Relaxed structures: Fm-3m Rh2P(111) on Fm-3m Au(111)

4 cells of Rh2P(111) on 7 of Au(111), with [01-1] along [2-31]; the film is strained by −1.1% and −1.1% in the plane and +1.5% along its normal. The learned potential PET-MAD placed the film on the substrate, for up to three pairs of terminations. DFT then relaxed up to 6 Å on each side of the interface, with the rest of the substrate held and the rest of the film rigid, and the same atoms of each slab alone.

The interface (35 Au, 16 P and 32 Rh atoms), relaxed in r2SCAN+rVV10:
83
Lattice="-1.4537 7.5535 0 -5.8147 -5.0357 0 0 0 36" pbc="T T F"
Au -5.813 -3.36 6.538
Au -4.359 -0.842 6.538
Au -1.452 -0.842 6.538
Au -5.813 1.676 6.538
Au -2.906 1.676 6.538
Au -4.359 4.194 6.538
Au -1.452 4.194 6.538
Au -4.361 -2.522 8.966
Au -5.814 -0.004 8.966
Au -2.907 -0.004 8.966
Au -4.361 2.514 8.966
Au -1.454 2.514 8.966
Au -2.907 5.032 8.966
Au -1.453 7.55 8.966
Au -5.815 -1.679 11.337
Au -2.907 -1.679 11.337
Au -4.361 0.839 11.337
Au -1.454 0.839 11.337
Au -5.815 3.357 11.337
Au -2.907 3.357 11.337
Au -1.454 5.875 11.337
Au -5.719 -3.35 13.635
Au -2.923 1.616 13.645
Au -1.474 4.28 13.638
Au -5.795 1.691 13.738
Au -4.359 -0.815 13.756
Au -1.418 -0.829 13.76
Au -4.351 4.186 13.772
Au -1.406 2.554 15.769
Au -5.419 -4.641 16.174
Au -2.377 -0.082 16.246
Au -6.229 0.154 16.172
Au -4.176 2.104 16.165
Au -3.199 4.74 16.236
Au -4.435 -2.002 16.255
Rh -4.32 0.091 18.225
Rh -5.034 3.787 18.227
Rh -2.07 6.349 18.226
Rh -1.379 2.576 18.36
P -5.011 -2.041 19.13
P -2.107 0.466 19.128
P -2.845 4.251 19.13
P -5.744 1.732 19.183
Rh -5.737 -4.155 19.92
Rh -2.838 -1.625 19.87
Rh -6.468 -0.355 19.924
Rh -3.572 2.144 19.92
Rh -5.009 -2.047 21.515
Rh -2.112 0.461 21.516
Rh -5.744 1.729 21.547
Rh -2.844 4.252 21.515
P -5.746 -4.145 22.337
P -2.837 -1.628 22.331
P -6.472 -0.371 22.337
P -3.561 2.148 22.337
Rh -4.289 0.046 23.141
Rh -1.383 2.568 23.133
Rh -5.017 3.83 23.141
Rh -2.114 6.342 23.141
Rh -5.746 -4.15 24.742
Rh -2.838 -1.632 24.742
Rh -6.473 -0.374 24.742
Rh -3.565 2.144 24.742
P -4.293 0.047 25.541
P -1.386 2.564 25.541
P -5.02 3.823 25.541
P -2.113 6.341 25.541
Rh -5.018 -2.051 26.347
Rh -2.111 0.466 26.347
Rh -5.745 1.725 26.347
Rh -2.838 4.243 26.347
Rh -4.289 0.047 27.924
Rh -1.381 2.565 27.924
Rh -5.016 3.824 27.924
Rh -2.108 6.341 27.924
P -5.015 -2.052 28.747
P -2.108 0.466 28.747
P -5.742 1.725 28.747
P -2.835 4.243 28.747
Rh -5.741 -4.149 29.497
Rh -2.833 -1.631 29.497
Rh -6.468 -0.372 29.497
Rh -3.56 2.146 29.497

The strained slab of Fm-3m Rh2P(111) alone (16 P and 32 Rh atoms), relaxed in r2SCAN+rVV10:
48
Lattice="-1.4537 7.5535 0 -5.8147 -5.0357 0 0 0 25.6" pbc="T T F"
Rh -4.284 0.058 7.217
Rh -1.376 2.576 7.217
Rh -5.011 3.835 7.217
Rh -2.103 6.353 7.217
P -5.011 -2.04 7.979
P -2.103 0.478 7.979
P -5.737 1.737 7.979
P -2.83 4.255 7.979
Rh -5.738 -4.14 8.788
Rh -2.831 -1.622 8.788
Rh -6.465 -0.363 8.788
Rh -3.558 2.155 8.788
Rh -5.011 -2.041 10.381
Rh -2.104 0.477 10.381
Rh -5.738 1.736 10.381
Rh -2.831 4.254 10.381
P -5.738 -4.139 11.19
P -2.831 -1.621 11.19
P -6.465 -0.362 11.19
P -3.558 2.156 11.19
Rh -4.285 0.058 11.995
Rh -1.377 2.576 11.995
Rh -5.011 3.835 11.995
Rh -2.104 6.353 11.995
Rh -5.74 -4.14 13.598
Rh -2.833 -1.622 13.598
Rh -6.467 -0.363 13.598
Rh -3.559 2.155 13.598
P -4.287 0.057 14.396
P -1.38 2.575 14.396
P -5.014 3.834 14.396
P -2.107 6.352 14.396
Rh -5.012 -2.041 15.202
Rh -2.105 0.477 15.202
Rh -5.739 1.736 15.202
Rh -2.832 4.254 15.202
Rh -4.283 0.057 16.779
Rh -1.375 2.575 16.779
Rh -5.01 3.834 16.779
Rh -2.102 6.352 16.779
P -5.009 -2.041 17.603
P -2.102 0.476 17.603
P -5.736 1.735 17.603
P -2.829 4.253 17.603
Rh -5.735 -4.138 18.352
Rh -2.828 -1.621 18.352
Rh -6.462 -0.362 18.352
Rh -3.554 2.156 18.352
